Relaxed surfaces of NaNb8O14 (Pbam)

Miller indices refer to the conventional cell with roughly a = 9.2 Å, b = 10.3 Å, c = 5.9 Å. A slab's termination, or an adsorbate's site, needn't be the most stable one. Unless it was free, the lattice is the bulk crystal's, which may come from another functional.

A (110) slab (4 Na, 32 Nb and 56 O atoms, net moment 2.4 μB), relaxed in r2SCAN with the first 34 atoms held:
92
Lattice="5.9156 0 0 0 13.8328 0 0 0 28.2442" pbc="T T F"
O 1.491 12.277 11.996
O 4.424 12.277 11.996
Nb 1.384 10.216 12.252
Nb 4.531 10.216 12.252
Nb 2.958 13.635 12.404
O 1.478 1.136 12.541
O 4.438 1.136 12.541
O 1.478 8.119 12.615
O 4.438 8.119 12.615
Nb 0 2.562 12.828
O 1.491 3.993 13.226
O 4.424 3.993 13.226
O 2.958 10.088 13.677
O 0 10.442 13.691
Nb 2.958 8.115 13.957
Na 0 6.185 14.288
O 2.958 6.185 14.288
Na 0 13.101 14.288
O 2.958 13.101 14.288
Nb 2.958 4.255 14.619
O 0 1.928 14.884
O 2.958 2.282 14.898
O 1.491 8.377 15.349
O 4.424 8.377 15.349
Nb 0 9.808 15.747
O 1.478 4.251 15.96
O 4.438 4.251 15.96
O 1.478 11.234 16.034
O 4.438 11.234 16.034
Nb 2.958 12.568 16.172
Nb 1.384 2.154 16.323
Nb 4.531 2.154 16.323
O 1.491 0.093 16.579
O 4.424 0.093 16.579
O 2.958 12.925 6.557
O 2.958 6.807 7.425
Na 0 7.266 7.725
Na 0 0.386 7.752
O 2.958 10.053 7.878
O 0 9.555 8.042
Nb 2.958 11.957 8.007
O 1.343 2.188 8.542
O 4.573 2.188 8.542
Nb 0 3.593 8.83
Nb 2.958 6.429 9.124
O 1.371 11.976 9.059
O 4.545 11.976 9.059
O 1.475 5.051 9.152
O 4.441 5.051 9.152
Nb 1.37 9.792 9.412
Nb 4.546 9.792 9.412
O 1.479 7.753 9.691
O 4.436 7.753 9.691
O 0 0.317 10.172
O 2.958 0.277 10.418
Nb 1.417 1.724 10.454
Nb 4.499 1.724 10.454
Nb 0 12.036 10.586
O 2.958 10.054 10.816
O 2.958 3.087 10.855
Nb 1.4 4.475 11.199
Nb 4.516 4.475 11.199
Nb 0 8.005 11.172
O 2.958 5.782 11.302
O 0 5.864 11.557
O 0 6.487 17.002
O 2.958 6.442 17.127
Nb 1.372 7.925 17.338
Nb 4.544 7.925 17.338
Nb 0 4.353 17.405
O 2.958 9.274 17.71
O 2.958 2.297 17.758
Nb 0 0.308 17.986
Nb 1.44 10.66 18.2
Nb 4.476 10.66 18.2
O 2.958 12.101 18.164
O 0 12.041 18.354
O 1.554 4.572 18.887
O 4.361 4.572 18.887
Nb 2.958 5.989 18.928
Nb 1.353 2.577 19.173
Nb 4.562 2.577 19.173
O 1.532 7.259 19.402
O 4.383 7.259 19.402
O 1.403 0.36 19.496
O 4.513 0.36 19.496
Nb 0 8.647 19.685
O 1.355 10.076 19.986
O 4.561 10.076 19.986
Nb 2.958 0.473 20.498
O 0 2.663 20.546
O 2.958 2.295 20.766

A (101) slab (6 Na, 48 Nb and 84 O atoms, net moment 1.7 μB), relaxed in r2SCAN with the first 62 atoms held:
138
Lattice="10.2855 0 0 0 10.9796 0 0 0 29.7194" pbc="T T F"
Nb 0.784 1.033 11.651
Nb 8.629 3.901 11.685
Nb 1.718 9.329 11.724
Nb 4.358 6.625 11.811
O 2.586 0.129 12.34
O 6.975 2.965 12.284
O 2.556 5.62 12.342
O 3.564 8.399 12.319
O 7.699 0.046 12.394
O 7.729 5.537 12.396
O 8.707 8.246 12.417
O 1.832 2.701 12.452
Nb 9.501 10.021 12.925
Nb 6.861 7.316 13.012
Nb 3.486 1.765 13.051
Nb 5.927 4.633 13.084
O 0 0.885 13.614
O 5.143 0.885 13.614
O 4.223 3.574 13.634
O 9.366 3.671 13.572
Na 0 6.375 13.614
O 6.062 9.175 13.593
O 0.92 9.078 13.655
Nb 4.358 8.116 14.143
Nb 6.799 0.005 14.176
Nb 3.425 5.433 14.216
Nb 0.784 2.728 14.302
O 2.586 1.724 14.834
O 1.579 4.503 14.811
O 2.556 7.212 14.832
O 8.453 10.048 14.775
O 7.699 1.64 14.887
O 6.721 4.35 14.909
O 7.729 7.129 14.885
O 3.311 9.784 14.944
Nb 5.927 6.125 15.417
Nb 8.568 3.42 15.504
Nb 1.656 8.848 15.543
Nb 9.501 0.737 15.576
Na 5.143 2.478 16.106
O 4.223 5.182 16.147
O 9.366 5.278 16.085
O 0 7.968 16.106
O 5.143 7.968 16.106
O 0.92 10.658 16.126
O 6.062 10.755 16.064
Nb 0.784 4.22 16.635
Nb 1.718 1.537 16.708
Nb 8.629 7.088 16.668
Nb 4.358 9.812 16.794
O 3.564 0.607 17.303
O 2.586 3.316 17.324
O 6.975 6.152 17.267
O 2.556 8.807 17.326
O 8.707 0.454 17.4
O 7.699 3.233 17.377
O 1.832 5.888 17.436
O 7.729 8.724 17.379
Nb 9.501 2.228 17.909
Nb 3.486 4.952 18.035
Nb 6.861 10.503 17.995
Nb 5.927 7.82 18.068
O 6.815 2.915 6.917
O 2.622 9.243 6.892
O 8.65 5.31 7.373
O 7.821 7.926 7.608
O 3.934 0.714 8.12
Nb 5.734 1.768 8.054
Nb 6.998 4.402 8.091
Nb 9.455 6.827 8.207
Nb 3.552 9.772 8.243
O 5.943 6.055 8.487
O 5.222 8.906 8.494
O 10.242 8.654 8.627
O 9.365 0.605 8.676
O 0.742 5.966 8.78
Na 10.234 2.987 9.029
Nb 6.749 7.926 9.116
Nb 4.423 4.795 9.163
Nb 0.59 10.517 9.234
Nb 3.42 2.259 9.445
O 6.674 1.111 9.637
O 2.533 4.023 9.578
O 1.566 1.32 9.734
O 7.807 3.925 9.817
O 8.469 6.769 9.802
O 2.556 9.574 9.817
O 3.329 6.494 9.87
O 7.652 9.451 9.933
Nb 5.986 2.933 10.352
Nb 8.577 0.245 10.478
Nb 1.643 5.733 10.565
Nb 9.502 8.561 10.605
O 5.125 4.764 11.049
O 6.074 7.57 11.042
O 4.315 1.938 11.144
O 9.376 2.109 11.099
O 0.043 4.717 11.1
O 0.929 7.465 11.138
Na 5.395 10.067 11.485
Na 0.252 9.765 18.235
O 6.072 1.388 18.581
O 5.186 4.136 18.619
O 4.233 6.743 18.62
O 9.458 6.915 18.576
O 0.931 1.283 18.677
O 10.268 4.089 18.67
Nb 4.36 0.292 19.114
Nb 6.786 3.12 19.154
Nb 3.434 8.608 19.241
Nb 0.843 5.919 19.367
O 8.472 2.359 19.849
O 2.509 10.382 19.786
O 3.327 2.084 19.917
O 2.664 4.928 19.902
O 7.699 10.259 19.903
O 6.709 7.533 19.986
O 7.676 4.83 20.142
O 1.532 7.742 20.082
Nb 8.562 6.594 20.274
Nb 5.733 9.315 20.485
Nb 1.606 0.927 20.604
Nb 9.565 4.058 20.557
Na 5.091 5.866 20.69
O 5.885 2.887 20.94
O 4.223 8.248 21.043
O 5.099 0.199 21.093
O 0.8 2.798 21.233
O 0.08 10.927 21.225
Nb 4.312 2.026 21.512
Nb 8.694 10.06 21.477
Nb 1.855 4.451 21.629
O 9.077 8.138 21.6
Nb 0.592 7.084 21.665
O 2.678 0.927 22.111
O 3.507 3.543 22.346
O 1.672 5.938 22.802
O 7.765 10.589 22.827

A (111) slab (6 Na, 48 Nb and 84 O atoms, net moment 1 μB), relaxed in r2SCAN with the first 64 atoms held:
138
Lattice="10.9796 0 0 3.1873 11.4292 0 0 0 29.1515" pbc="T T F"
O 6.63 1.138 11.944
O 7.308 4.101 11.895
O 8.985 9.779 11.97
Nb 4.855 0.202 12.056
O 8.279 7.065 12.087
Na 4.605 4.91 12.333
O 10.095 4.91 12.333
O 5.36 7.765 12.304
O 10.851 7.793 12.315
O 6.199 10.625 12.333
Na 11.688 10.625 12.333
O 9.339 2.027 12.352
O 3.851 2.055 12.363
O 0.931 2.755 12.58
Nb 4.355 9.619 12.611
O 0.225 0.041 12.697
O 2.58 8.682 12.722
O 1.902 5.72 12.772
Nb 7.56 2.54 13.285
Nb 8.251 5.316 13.295
Nb 9.215 8.293 13.347
Nb 10.243 3.349 13.757
O 6.477 5.809 14.099
O 4.828 0.338 14.177
O 5.701 3.005 14.156
O 7.405 8.702 14.193
Nb 3.891 2.088 14.36
Nb 5.546 7.73 14.368
Nb 6.347 10.475 14.441
O 3.767 6.68 14.544
O 7.747 0.942 14.592
O 2.256 0.968 14.607
O 3.011 3.824 14.576
O 9.256 6.706 14.559
O 10.095 9.538 14.576
Nb 2.863 8.602 14.71
Nb 2.132 5.56 14.792
Nb 3.664 11.347 14.783
O 11.301 4.642 14.995
O 12.175 7.309 14.974
O 12.785 10.375 14.958
O 10.526 1.838 15.053
Nb 6.759 4.299 15.394
Nb 10.975 10.783 15.804
Nb 8.751 2.332 15.856
Nb 9.442 5.107 15.867
O 4.121 1.928 16.38
O 6.63 10.394 16.429
O 5.798 7.606 16.455
Nb 4.855 9.458 16.54
O 5.091 4.892 16.572
Na 1.418 2.737 16.818
O 6.908 2.737 16.818
O 2.172 5.592 16.789
O 7.663 5.62 16.8
O 3.011 8.452 16.818
Na 8.501 8.452 16.818
O 3.851 11.311 16.848
O 9.339 11.284 16.837
O 8.724 0.582 17.065
Nb 12.147 7.446 17.096
O 10.373 6.509 17.207
O 11.204 9.298 17.182
O 9.694 3.547 17.257
O 10.381 6.413 7.576
O 12.411 9.185 7.81
O 1.553 4.442 7.918
O 8.497 9.887 7.856
Nb 4.26 0.047 8.028
Na 8.151 7.283 8.181
O 5.707 10.801 8.201
O 4.776 1.865 8.597
Nb 11.356 7.577 8.724
Nb 10.788 4.825 8.793
O 7.531 2.86 9.068
Nb 12.346 10.411 9.224
Nb 2.41 5.478 9.296
O 10.596 11.117 9.507
O 8.81 5.255 9.644
O 6.128 6.077 9.588
O 9.703 8.066 9.691
O 10.254 0.315 9.92
Nb 8.699 9.973 9.879
Nb 6.314 1.406 9.959
Nb 7.05 4.388 10.025
O 6.94 8.839 10.022
O 10.868 3.159 10.119
Nb 6.018 10.812 10.181
O 4.36 9.396 10.347
Nb 3.668 2.116 10.354
O 5.379 3.364 10.423
O 3.584 6.812 10.415
Nb 5.343 7.747 10.442
O 12.247 9.069 10.45
O 1.854 1.157 10.511
O 2.717 3.984 10.573
Nb 9.99 6.493 10.934
Nb 11.017 1.599 11.339
Nb 11.91 4.54 11.349
Nb 12.633 7.264 11.403
Nb 4.36 0.409 17.763
Nb 5.074 3.1 17.813
Nb 5.988 6.048 17.803
Nb 7.009 1.058 18.274
O 3.244 3.636 18.525
O 2.471 0.849 18.631
O 4.194 6.506 18.649
Nb 3.888 11.425 18.71
Nb 2.337 5.472 18.839
O 4.828 9.655 18.753
O 7.726 10.126 18.899
O 11.572 4.401 18.984
O 6.113 4.51 19.036
Nb 3.249 8.327 18.986
Nb 9.791 3.287 19.112
O 13.309 10.247 19.177
Nb 10.699 6.251 19.264
Nb 11.498 9.235 19.34
O 10.934 1.644 19.367
O 6.71 7.226 19.398
O 9.619 8.081 19.401
O 8.15 2.365 19.481
O 10.379 10.912 19.453
O 9.143 4.871 19.744
Nb 7.891 8.609 19.929
Nb 3.625 2.168 19.983
Nb 6.196 2.814 20.36
Nb 5.361 0.076 20.606
O 2.609 5.485 20.81
Na 4.895 5.843 20.85
O 3.32 7.999 20.82
O 11.803 8.824 21.128
O 3.607 0.578 21.157
O 4.571 3.482 21.162
O 10.898 6.288 21.239
Nb 12.598 7.023 21.349
O 8.097 9.483 21.497
O 6.482 1.248 21.554

A (100) slab (4 Na, 32 Nb and 56 O atoms, net moment 1 μB), relaxed in r2SCAN with the first 54 atoms held:
92
Lattice="5.9156 0 0 0 10.2855 0 0 0 33.5011" pbc="T T F"
O 2.958 3.311 11.969
O 0 8.707 12.035
O 1.491 0.92 12.068
O 4.424 0.92 12.068
O 0 3.564 12.217
O 1.491 6.062 12.183
O 4.424 6.062 12.183
O 2.958 8.453 12.282
Nb 0 1.718 13.321
Nb 1.384 9.501 13.256
Nb 4.531 9.501 13.256
Nb 2.958 6.799 13.394
O 2.958 0 14.438
Na 0 5.143 14.438
O 2.958 5.143 14.438
O 1.478 7.699 14.389
O 4.438 7.699 14.389
O 1.478 2.586 14.488
O 4.438 2.586 14.488
Nb 2.958 3.486 15.482
Nb 1.384 0.784 15.62
Nb 4.531 0.784 15.62
Nb 0 8.568 15.555
O 2.958 1.832 16.594
O 1.491 4.223 16.693
O 4.424 4.223 16.693
O 0 6.721 16.66
O 0 1.579 16.841
O 1.491 9.366 16.808
O 4.424 9.366 16.808
O 2.958 6.975 16.907
Nb 0 3.425 17.946
Nb 1.384 5.927 17.881
Nb 4.531 5.927 17.881
Nb 2.958 8.629 18.019
O 1.478 7.729 19.013
O 4.438 7.729 19.013
Na 0 0 19.063
O 2.958 0 19.063
O 1.478 2.556 19.112
O 4.438 2.556 19.112
O 2.958 5.143 19.063
Nb 2.958 1.656 20.107
Nb 1.384 4.358 20.245
Nb 4.531 4.358 20.245
Nb 0 6.861 20.18
O 2.958 3.311 21.219
O 1.491 0.92 21.318
O 4.424 0.92 21.318
O 0 8.707 21.284
O 1.491 6.062 21.433
O 4.424 6.062 21.433
O 0 3.564 21.466
O 2.958 8.453 21.532
O 1.426 4.314 7.519
O 4.489 4.314 7.519
O 0 6.897 7.601
O 2.958 7.395 7.78
Nb 1.405 5.934 8.489
Nb 4.511 5.934 8.489
Nb 0 3.533 8.617
Nb 2.958 8.526 9.321
O 2.958 0.097 9.547
O 1.469 2.521 9.82
O 4.446 2.521 9.82
O 2.958 5.236 9.797
O 1.387 7.812 9.929
O 4.529 7.812 9.929
Na 0 0.262 10.305
Nb 2.958 1.76 10.842
Nb 1.382 4.368 10.957
Nb 4.533 4.368 10.957
Nb 0 6.793 11.021
Nb 0 1.65 22.48
Nb 1.382 9.511 22.544
Nb 4.533 9.511 22.544
Nb 2.958 6.903 22.659
Na 0 5.405 23.196
O 1.387 2.669 23.572
O 4.529 2.669 23.572
O 2.958 0.093 23.704
O 1.469 7.664 23.681
O 4.446 7.664 23.681
O 2.958 5.24 23.955
Nb 2.958 3.383 24.18
Nb 0 8.676 24.884
Nb 1.405 0.791 25.012
Nb 4.511 0.791 25.012
O 2.958 2.253 25.721
O 0 1.754 25.9
O 1.426 9.456 25.982
O 4.489 9.456 25.982

A (110) slab (4 Na, 32 Nb and 56 O atoms, net moment 2.4 μB), relaxed in r2SCAN with the first 34 atoms held:
92
Lattice="5.9156 0 0 0 13.8328 0 0 0 28.5753" pbc="T T F"
O 1.491 4.63 11.996
O 4.424 4.63 11.996
Nb 1.384 2.568 12.252
Nb 4.531 2.568 12.252
Nb 2.958 5.987 12.404
O 1.478 7.321 12.541
O 4.438 7.321 12.541
O 1.478 0.471 12.615
O 4.438 0.471 12.615
Nb 0 8.747 12.828
O 1.491 10.178 13.226
O 4.424 10.178 13.226
O 2.958 2.44 13.677
O 0 2.794 13.691
Nb 2.958 0.467 13.957
Na 0 5.454 14.288
O 2.958 5.454 14.288
Na 0 12.37 14.288
O 2.958 12.37 14.288
Nb 2.958 10.44 14.619
O 0 8.113 14.884
O 2.958 8.467 14.898
O 1.491 0.729 15.349
O 4.424 0.729 15.349
Nb 0 2.16 15.747
O 1.478 3.586 16.034
O 4.438 3.586 16.034
O 1.478 10.436 15.96
O 4.438 10.436 15.96
Nb 2.958 4.92 16.172
Nb 1.384 8.339 16.323
Nb 4.531 8.339 16.323
O 1.491 6.278 16.579
O 4.424 6.278 16.579
O 2.958 13.014 7.442
Na 0 13.449 7.743
O 2.958 2.431 7.82
O 0 1.902 8.02
Nb 2.958 4.244 8.082
O 1.386 8.468 8.589
O 4.53 8.468 8.589
Nb 0 9.809 8.801
O 1.385 4.338 9.06
O 4.531 4.338 9.06
Nb 2.958 12.625 9.142
O 1.473 11.256 9.167
O 4.443 11.256 9.167
Nb 1.349 2.137 9.427
Nb 4.567 2.137 9.427
O 1.474 0.109 9.699
O 4.442 0.109 9.699
O 0 6.498 10.225
O 2.958 6.442 10.409
Nb 1.425 7.88 10.421
Nb 4.491 7.88 10.421
Nb 0 4.394 10.586
O 2.958 2.398 10.819
O 2.958 9.263 10.866
Nb 0 0.362 11.183
Nb 1.402 10.663 11.211
Nb 4.514 10.663 11.211
O 2.958 11.976 11.314
O 0 12.051 11.572
O 0 12.656 16.994
O 2.958 12.626 17.147
Nb 1.358 0.275 17.341
Nb 4.558 0.275 17.341
Nb 0 10.539 17.407
O 2.958 1.611 17.7
O 2.958 8.482 17.763
Nb 0 6.501 17.986
Nb 1.424 2.987 18.143
Nb 4.492 2.987 18.143
O 2.958 4.426 18.147
O 0 4.396 18.42
O 1.56 10.758 18.892
O 4.356 10.758 18.892
Nb 2.958 12.168 18.938
Nb 1.372 8.748 19.187
Nb 4.544 8.748 19.187
O 1.533 13.456 19.402
O 4.382 13.456 19.402
O 1.389 6.559 19.497
O 4.527 6.559 19.497
Nb 0 1.013 19.671
O 1.319 2.492 20.002
O 4.596 2.492 20.002
O 0 8.869 20.523
Nb 2.958 6.581 20.571
O 2.958 8.493 20.714
Na 0 4.248 20.862
O 2.958 5.573 21.995

A (021) slab (6 Na, 48 Nb and 84 O atoms, net moment 1.2 μB), relaxed in r2SCAN with the first 58 atoms held:
138
Lattice="9.2497 0 0 0 15.6771 0 0 0 28.425" pbc="T T F"
Nb 3.443 1.753 11.831
Nb 1.182 9.592 11.831
O 6.995 1.762 12.004
O 6.88 9.6 12.004
O 0 0.051 12.272
O 4.625 0.051 12.272
O 0 7.89 12.272
O 4.625 7.89 12.272
O 2.37 6.18 12.54
O 2.255 14.019 12.54
Nb 8.068 6.188 12.712
Nb 5.807 14.027 12.712
Nb 1.117 4.531 12.916
Nb 3.508 12.369 12.916
O 6.846 4.622 13.021
O 7.028 12.461 13.021
O 9.2 2.846 13.23
O 4.674 10.684 13.23
O 4.575 2.865 13.253
O 0.049 10.704 13.253
Nb 8.205 1.138 13.522
Nb 5.669 8.977 13.522
O 2.469 1.253 13.655
O 2.156 9.092 13.655
Nb 1.182 7.217 13.896
O 6.88 7.387 13.928
Nb 3.443 15.056 13.896
O 6.995 15.225 13.928
Na 4.625 5.658 14.213
Na 0 13.496 14.213
O 2.37 3.929 14.497
Nb 8.068 4.098 14.529
O 2.255 11.767 14.497
Nb 5.807 11.937 14.529
O 7.094 2.224 14.77
O 6.781 10.062 14.77
Nb 3.58 2.339 14.903
Nb 1.044 10.177 14.903
O 4.575 0.631 15.195
O 9.2 0.612 15.172
O 0.049 8.47 15.195
O 4.674 8.45 15.172
O 2.403 6.693 15.404
O 2.222 14.532 15.404
Nb 8.132 6.785 15.509
Nb 5.742 14.623 15.509
Nb 1.182 5.128 15.713
Nb 3.443 12.966 15.713
O 6.88 5.136 15.885
O 6.995 12.974 15.885
O 0 3.426 16.153
O 4.625 3.426 16.153
O 0 11.264 16.153
O 4.625 11.264 16.153
O 2.37 1.716 16.421
O 2.255 9.554 16.421
Nb 8.068 1.724 16.594
Nb 5.807 9.562 16.594
O 9.081 9.819 7.579
O 4.942 2.248 7.786
O 7.368 4.786 8.2
O 2.45 2.967 8.793
Nb 6.275 3.101 8.778
O 2.322 10.704 8.836
Nb 7.898 10.684 8.768
O 6.575 12.334 8.84
Nb 1.024 9.177 9.03
Nb 3.647 1.389 9.088
O 7.223 1.492 9.242
O 6.683 9.283 9.231
O 4.77 15.255 9.193
O 9.108 7.309 9.282
O 1.253 13.776 9.447
O 3.351 5.971 9.468
Nb 8.1 5.684 9.71
Nb 5.655 13.652 9.766
Nb 1.221 11.789 10.018
Nb 3.331 4.057 10.063
Na 4.279 10.061 10.11
O 2.267 0.514 10.487
O 7.184 3.955 10.453
O 2.437 8.382 10.531
Nb 5.897 0.853 10.61
Nb 8.007 8.659 10.594
Na 9.122 2.363 10.664
O 6.97 6.706 10.794
O 6.894 14.551 10.82
Nb 1.117 14.618 11.141
O 0.038 5.165 11.229
Nb 3.494 6.828 11.172
O 4.645 12.897 11.193
O 2.197 3.314 11.518
O 2.382 11.164 11.525
Nb 5.673 3.467 11.629
O 4.521 5.138 11.572
O 0.069 12.962 11.563
Nb 8.207 11.263 11.719
Nb 3.602 7.935 16.711
Nb 1.084 0.079 16.813
O 6.969 0.128 16.947
O 6.953 7.955 16.95
O 4.642 6.198 17.096
O 9.158 14.032 17.105
O 4.633 14.084 17.133
O 0.021 6.302 17.174
Nb 5.782 4.516 17.253
Nb 8.122 12.431 17.262
O 2.434 12.427 17.53
O 2.256 4.732 17.654
O 6.84 2.975 17.846
Nb 1.269 2.691 17.854
Nb 3.32 10.581 17.86
O 7.034 10.739 17.852
Na 8.887 9.117 18.265
O 2.225 15.083 18.338
Nb 5.838 7.274 18.642
Nb 0.985 5.648 18.662
Nb 3.624 13.724 18.702
Nb 7.891 15.107 18.713
O 6.516 5.436 18.79
O 7.314 13.185 18.812
O 4.407 11.9 19.101
O 0.09 4.075 19.192
O 2.002 9.923 19.164
O 2.492 2.125 19.282
Nb 5.557 10.257 19.374
Na 4.603 1.131 19.507
Nb 8.239 2.311 19.511
O 6.897 0.794 19.605
O 1.606 7.117 19.6
O 6.791 8.579 19.594
Nb 1.088 0.757 19.713
O 4.39 7.014 19.829
Nb 3.206 8.562 19.859
O 0.047 14.749 19.895
O 4.158 14.631 20.114
O 4.449 9.583 20.86
O 0.076 1.862 21.002

A (121) slab (6 Na, 48 Nb and 84 O atoms, net moment 1.9 μB), relaxed in r2SCAN with the first 57 atoms held:
138
Lattice="10.9796 0 0 -4.605 14.3226 0 0 0 27.3271" pbc="T T F"
O -3.674 12.649 11.433
O 4.383 5.37 11.554
Nb 1.65 2.999 11.712
Nb 6.051 6.68 11.708
Na 4.605 0.45 11.874
O 10.095 0.45 11.874
O 2.303 7.611 11.874
Nb -1.445 8.543 12.04
Nb 2.955 12.224 12.036
O 0.223 9.853 12.194
O 8.279 2.574 12.315
O 1.902 1.082 12.544
O 4.992 8.286 12.5
Nb 6.851 9.264 12.637
O 5.36 3.171 12.74
Nb 5.638 12.844 12.738
O -0.129 3.194 12.759
O -2.349 10.316 12.799
O 3.142 10.296 12.777
Nb 8.251 0.534 12.914
Nb -0.714 11.458 12.915
O 1.096 12.392 13.009
O 8.985 5.188 13.053
O 2.58 3.911 13.424
Nb 3.182 8.409 13.431
O 5.921 11.004 13.495
Nb 4.355 4.835 13.612
Na 0.709 5.877 13.664
O 6.199 5.877 13.664
Nb 8.042 6.92 13.715
O -1.594 13.039 13.664
O 6.477 0.751 13.832
Nb 9.215 3.345 13.896
O -1.163 7.844 13.903
O 3.412 6.567 14.274
O -4.283 13.685 14.318
Nb 2.132 0.297 14.412
Nb 4.146 11.221 14.413
O 3.767 1.438 14.528
O 9.256 1.458 14.55
O 1.547 8.561 14.568
O 7.038 8.584 14.587
Nb 2.154 13.233 14.589
Nb 5.546 2.491 14.69
O 7.405 3.469 14.828
O -0.484 10.673 14.783
O 4.119 9.181 15.012
O 1.195 1.902 15.133
Nb 2.863 3.212 15.287
Nb 4.837 13.853 15.291
O -0.885 4.143 15.453
Na -3.187 11.305 15.453
O 2.303 11.305 15.453
Nb 6.347 5.075 15.619
Nb -0.232 8.756 15.615
O 8.015 6.385 15.773
O 0.486 13.429 15.894
O 1.583 1.398 7.537
O -0.555 3.376 7.81
O 2.556 14.064 7.863
Na 8.399 4.47 8.345
Nb -0.176 1.507 8.455
Nb 1.529 12.515 8.695
O 1.485 5.826 8.821
O -2.824 11.887 8.816
Nb 2.433 1.935 9.174
O 8.439 6.643 9.233
O 6.231 13.814 9.198
Nb 0.438 4.113 9.32
Nb -1.058 12.686 9.253
O 8.801 1.559 9.391
Nb 7.06 0.732 9.469
O 0.505 13.998 9.494
O 1.193 8.608 9.6
O 6.051 2.379 9.706
O 5.744 7.488 9.92
Nb 6.564 11.972 9.921
O 2.682 0.134 9.967
Nb 7.565 8.245 10.004
O -1.549 9.339 10.021
O 1.956 11.305 10.104
Nb 0.2 10.11 10.2
O -1.29 4.242 10.289
Nb 1.307 6.777 10.446
Na 4.201 9.302 10.485
O 3.551 2.93 10.623
O 6.568 10.073 10.564
Nb 0.901 0.443 10.824
O 6.901 4.895 10.858
O 4.725 12.056 10.93
Nb 9.969 2.404 11.026
Nb 5.33 3.746 10.982
O -0.831 11.968 11.017
Nb 8.669 5.983 11.1
O 1.337 4.964 11.22
O -0.43 6.925 11.198
O 2.651 14.195 11.193
O 1.824 4.887 16.007
O 5.139 11.863 16.16
Nb 3.737 5.81 16.29
Nb 2.429 9.248 16.325
O 3.056 13.994 16.283
O -2.353 14.12 16.301
O -0.094 6.824 16.392
O 5.501 6.894 16.42
Nb 7.103 8 16.352
Nb 0.505 11.424 16.453
O 5.761 1.697 16.581
O -2.123 8.947 16.565
Nb 0.178 4.921 16.866
Nb 1.22 1.632 17.104
O 2.498 7.521 17.111
O 10.471 0.39 17.202
Na 8.101 2.376 17.25
O -1.353 11.684 17.242
O 2.951 2.426 17.297
Nb 4.834 3.502 17.309
O 6.637 4.273 17.408
Nb 6.001 -0.001 17.634
O 6.368 9.421 17.593
O 0.15 3.073 17.678
Nb 5.254 10.929 17.836
O 3.532 10.197 17.886
O -3.756 12.188 17.873
O 3.873 5.043 18.047
O 1.542 12.318 18.063
Nb -2.03 13.425 18.061
Nb -1.061 9.866 18.185
Nb 0.737 7.503 18.362
O 0.463 5.582 18.626
O -0.404 14.217 18.568
O 7.136 0.756 18.742
Nb 6.232 13.6 18.689
O -0.966 8.029 18.931
Nb 1.428 10.506 18.901
O 5.178 12.004 19.37
O 1.75 8.63 19.465
O -0.277 10.813 19.725
